Relaxed structures: R-3m RbNdS2(10-11) on I4/m Ga2Te5(101)

4 cells of RbNdS2(10-11) on 3 of Ga2Te5(101), with [01-1-1] along [010]; the film is strained by +0.6% and −2.8% in the plane and +0.7% along its normal. The learned potential PET-MAD placed the film on the substrate, for up to three pairs of terminations. DFT then relaxed up to 6 Å on each side of the interface, with the rest of the substrate held and the rest of the film rigid, and the same atoms of each slab alone.

The interface (30 Ga, 24 Nd, 24 Rb, 48 S and 75 Te atoms), relaxed in r2SCAN+rVV10:
201
Lattice="-4.8492 6.383 0 -10.1782 -12.766 0 0 0 61.44" pbc="T T F"
Te -13.353 -8.279 6.677
Te -6.728 -8.279 6.677
Te -4.951 -1.896 6.677
Te -10.257 -10.968 7.673
Te -8.481 -4.585 7.673
Te -6.705 1.798 7.673
Ga -12.717 -3.626 8.115
Ga -6.092 -3.626 8.115
Ga -4.316 2.756 8.115
Te -11.17 -8.199 8.476
Te -9.393 -1.816 8.476
Te -2.768 -1.816 8.476
Te -11.7 -5.432 9.705
Te -5.074 -5.432 9.705
Te -3.298 0.951 9.705
Ga -14.313 -5.763 9.933
Ga -7.688 -5.763 9.933
Ga -5.911 0.62 9.933
Te -8.493 -8.209 10.344
Te -6.717 -1.825 10.344
Te -4.94 4.558 10.344
Te -10.42 -11.085 12.175
Te -8.644 -4.702 12.175
Te -6.867 1.681 12.175
Ga -9.459 -7.186 12.591
Ga -7.682 -0.803 12.591
Ga -1.057 -0.803 12.591
Te -12.07 -7.457 12.929
Te -10.293 -1.074 12.929
Te -3.668 -1.074 12.929
Te -12.771 -4.669 13.894
Te -6.146 -4.669 13.894
Te -4.369 1.714 13.894
Te -8.624 -8.264 14.86
Te -6.847 -1.881 14.86
Te -5.071 4.502 14.86
Ga -11.235 -8.535 15.197
Ga -9.459 -2.152 15.197
Ga -2.833 -2.152 15.197
Te -10.273 -4.636 15.614
Te -8.497 1.747 15.614
Te -1.871 1.747 15.614
Te -12.196 -7.401 17.387
Te -10.42 -1.018 17.387
Te -3.795 -1.018 17.387
Ga -11.235 -3.502 17.804
Ga -4.609 -3.502 17.804
Ga -2.833 2.881 17.804
Te -8.997 -10.156 18.141
Te -7.221 -3.773 18.141
Te -5.444 2.61 18.141
Te -9.698 -7.368 19.107
Te -7.922 -0.985 19.107
Te -1.297 -0.985 19.107
Te -10.4 -4.58 20.072
Te -3.774 -4.58 20.072
Te -1.998 1.803 20.072
Ga -13.011 -4.851 20.41
Ga -6.386 -4.851 20.41
Ga -4.609 1.532 20.41
Te -13.826 -7.335 20.826
Te -7.2 -7.335 20.826
Te -5.424 -0.952 20.826
Te -9.123 -10.1 22.6
Te -7.347 -3.717 22.6
Te -5.571 2.666 22.6
Ga -14.787 -6.201 23.016
Ga -8.162 -6.201 23.016
Ga -6.386 0.182 23.016
Te -10.773 -6.472 23.354
Te -8.997 -0.089 23.354
Te -2.371 -0.089 23.354
Te -11.475 -3.684 24.319
Te -4.849 -3.684 24.319
Te -3.073 2.699 24.319
Te -13.953 -7.279 25.285
Te -7.327 -7.279 25.285
Te -5.551 -0.896 25.285
Ga -9.938 -7.55 25.622
Ga -8.162 -1.167 25.622
Ga -1.536 -1.167 25.622
Te -10.753 -10.034 26.039
Te -8.977 -3.651 26.039
Te -7.2 2.732 26.039
Te -9.104 -0.09 27.822
Te -11.081 -6.58 27.88
Te -2.423 -0.057 27.855
Ga -9.947 -2.527 28.23
Ga -11.84 -9.082 28.347
Te -5.85 -2.833 28.258
Ga -3.198 -2.536 28.282
Te -7.704 -9.251 28.454
Te -4.205 3.375 28.972
Te -8.135 -6.5 29.624
Te -6.483 -0.212 29.575
Te -0.035 0.029 29.641
Ga -11.524 -4.711 30.025
Ga -4.972 -4.586 29.95
Te -9.13 -3.683 30.475
Te -7.377 2.546 30.495
Te -10.924 -10.079 30.62
Te -4.161 -0.445 31.247
Ga -3.343 2.076 31.235
Te -5.969 -6.349 31.432
Te -12.762 -6.035 31.787
Rb -5.729 4.812 32.728
Rb -9.409 -6.346 32.956
S -7.842 0.29 33.533
S -3.902 2.359 33.46
S -10.392 -9.198 33.833
S -6.752 -7.792 33.888
Nd -5.374 -0.261 34.486
Nd -12.801 -3.697 34.648
Nd -9.041 -1.87 34.706
Nd -1.561 1.523 34.883
S -2.743 -1.006 35.434
S -6.433 -2.646 35.496
S -14.143 -6.017 35.589
S -10.155 -4.4 35.556
Rb -3.666 -4.17 36.079
Rb -7.329 -5.776 36.334
Rb -11.196 -7.394 36.362
Rb -4.839 3.782 36.376
S -5.68 0.697 37.142
S -8.34 -8.966 37.238
S -9.426 -0.911 37.258
S -1.986 2.335 37.386
Nd -9.531 -11.312 38.229
Nd -10.637 -3.341 38.179
Nd -6.871 -1.723 38.164
Nd -3.158 -0.161 38.182
S -11.859 -5.722 39.156
S -8.103 -4.126 39.156
S -4.346 -2.53 39.156
S -5.438 5.448 39.156
Rb -12.778 -8.762 39.983
Rb -9.021 -7.166 39.983
Rb -5.264 -5.571 39.983
Rb -6.357 2.408 39.983
S -9.939 -10.21 40.808
S -11.031 -2.231 40.808
S -7.274 -0.635 40.808
S -3.517 0.96 40.808
Nd -12.274 -4.637 41.789
Nd -8.517 -3.042 41.789
Nd -4.76 -1.446 41.789
Nd -1.003 0.15 41.789
S -13.519 -7.048 42.769
S -9.762 -5.452 42.769
S -6.006 -3.857 42.769
S -2.249 -2.261 42.769
Rb -10.681 -8.493 43.596
Rb -6.924 -6.897 43.596
Rb -8.017 1.082 43.596
Rb -4.26 2.678 43.596
S -12.691 -3.557 44.421
S -8.934 -1.962 44.421
S -5.177 -0.366 44.421
S -1.42 1.23 44.421
Nd -13.934 -5.964 45.402
Nd -10.177 -4.368 45.402
Nd -6.42 -2.772 45.402
Nd -2.663 -1.177 45.402
S -11.422 -6.779 46.382
S -7.665 -5.183 46.382
S -3.908 -3.587 46.382
S -5.001 4.391 46.382
Rb -12.341 -9.819 47.209
Rb -8.584 -8.223 47.209
Rb -9.676 -0.244 47.209
Rb -5.92 1.351 47.209
S -9.502 -11.267 48.034
S -10.594 -3.288 48.034
S -6.837 -1.692 48.034
S -3.08 -0.097 48.034
Nd -11.811 -5.683 49.071
Nd -8.04 -4.103 49.062
Nd -4.298 -2.492 49.071
Nd -5.376 5.471 49.062
S -12.954 -8.171 49.99
S -9.22 -6.59 49.981
S -5.44 -4.979 49.99
S -6.555 2.985 49.981
Rb -10.188 -9.679 50.994
Rb -11.21 -1.682 50.959
Rb -7.524 -0.105 50.994
Rb -3.697 1.509 50.959
S -12.219 -4.743 51.832
S -8.399 -3.186 51.766
S -4.705 -1.551 51.832
S -0.886 0.006 51.766
Nd -9.58 -5.661 52.599
Nd -2.066 -2.47 52.599
Nd -13.328 -7.34 52.651
Nd -5.814 -4.148 52.651
S -10.847 -7.83 53.726
S -7.134 -6.336 53.664
S -8.182 1.745 53.726
S -4.469 3.238 53.664
Rb -8.121 -9.194 54.615
Rb -5.457 0.381 54.615

The strained slab of R-3m RbNdS2(10-11) alone (24 Nd, 24 Rb and 48 S atoms), relaxed in r2SCAN+rVV10:
96
Lattice="-4.8492 6.383 0 -10.1782 -12.766 0 0 0 35.84" pbc="T T F"
Rb -9.412 -6.349 6.969
Rb -6.748 3.226 6.972
S -6.682 -7.698 7.909
S -4.018 1.877 7.91
S -10.399 -9.217 7.956
S -7.735 0.357 7.955
Nd -9.071 -1.771 9.034
Nd -1.558 1.421 9.035
Nd -7.975 -9.814 9.077
Nd -5.311 -0.239 9.078
S -10.19 -4.356 9.78
S -2.677 -1.164 9.78
S -14.008 -5.901 9.86
S -6.495 -2.71 9.86
Rb -11.207 -7.407 10.605
Rb -7.361 -5.782 10.567
Rb -3.694 -4.215 10.602
Rb -4.696 3.793 10.566
S -8.328 -8.905 11.631
S -9.444 -0.939 11.619
S -5.664 0.67 11.631
S -1.93 2.253 11.619
Nd -9.522 -11.361 12.52
Nd -10.601 -3.399 12.515
Nd -6.857 -1.787 12.52
Nd -3.087 -0.207 12.515
S -11.827 -5.774 13.49
S -8.07 -4.178 13.49
S -4.314 -2.583 13.49
S -5.406 5.396 13.49
Rb -12.746 -8.814 14.317
Rb -8.989 -7.219 14.317
Rb -5.232 -5.623 14.317
Rb -6.325 2.356 14.317
S -9.907 -10.262 15.142
S -10.999 -2.283 15.142
S -7.242 -0.688 15.142
S -3.485 0.908 15.142
Nd -12.242 -4.69 16.123
Nd -8.485 -3.094 16.123
Nd -4.728 -1.498 16.123
Nd -0.971 0.098 16.123
S -13.487 -7.101 17.103
S -9.73 -5.505 17.103
S -5.973 -3.909 17.103
S -2.216 -2.313 17.103
Rb -10.649 -8.545 17.93
Rb -6.892 -6.949 17.93
Rb -7.984 1.03 17.93
Rb -4.228 2.625 17.93
S -12.659 -3.61 18.755
S -8.902 -2.014 18.755
S -5.145 -0.418 18.755
S -1.388 1.177 18.755
Nd -13.902 -6.016 19.736
Nd -10.145 -4.42 19.736
Nd -6.388 -2.825 19.736
Nd -2.631 -1.229 19.736
S -11.39 -6.831 20.716
S -7.633 -5.236 20.716
S -3.876 -3.64 20.716
S -4.969 4.339 20.716
Rb -12.309 -9.871 21.543
Rb -8.552 -8.276 21.543
Rb -9.644 -0.297 21.543
Rb -5.887 1.299 21.543
S -9.469 -11.319 22.368
S -10.562 -3.34 22.368
S -6.805 -1.745 22.368
S -3.048 -0.149 22.368
Nd -11.779 -5.736 23.405
Nd -8.008 -4.155 23.397
Nd -4.265 -2.544 23.405
Nd -5.344 5.419 23.397
S -12.922 -8.223 24.324
S -9.188 -6.642 24.315
S -5.408 -5.032 24.324
S -6.523 2.932 24.315
Rb -10.156 -9.732 25.328
Rb -11.178 -1.735 25.293
Rb -7.492 -0.157 25.328
Rb -3.664 1.457 25.293
S -8.367 -3.238 26.101
S -0.854 -0.047 26.101
S -12.187 -4.795 26.166
S -4.673 -1.604 26.166
Nd -9.547 -5.713 26.934
Nd -2.034 -2.522 26.934
Nd -13.296 -7.392 26.986
Nd -5.782 -4.2 26.986
S -7.102 -6.389 27.998
S -4.437 3.186 27.998
S -10.815 -7.882 28.06
S -8.15 1.693 28.06
Rb -8.089 -9.246 28.95
Rb -5.425 0.328 28.95
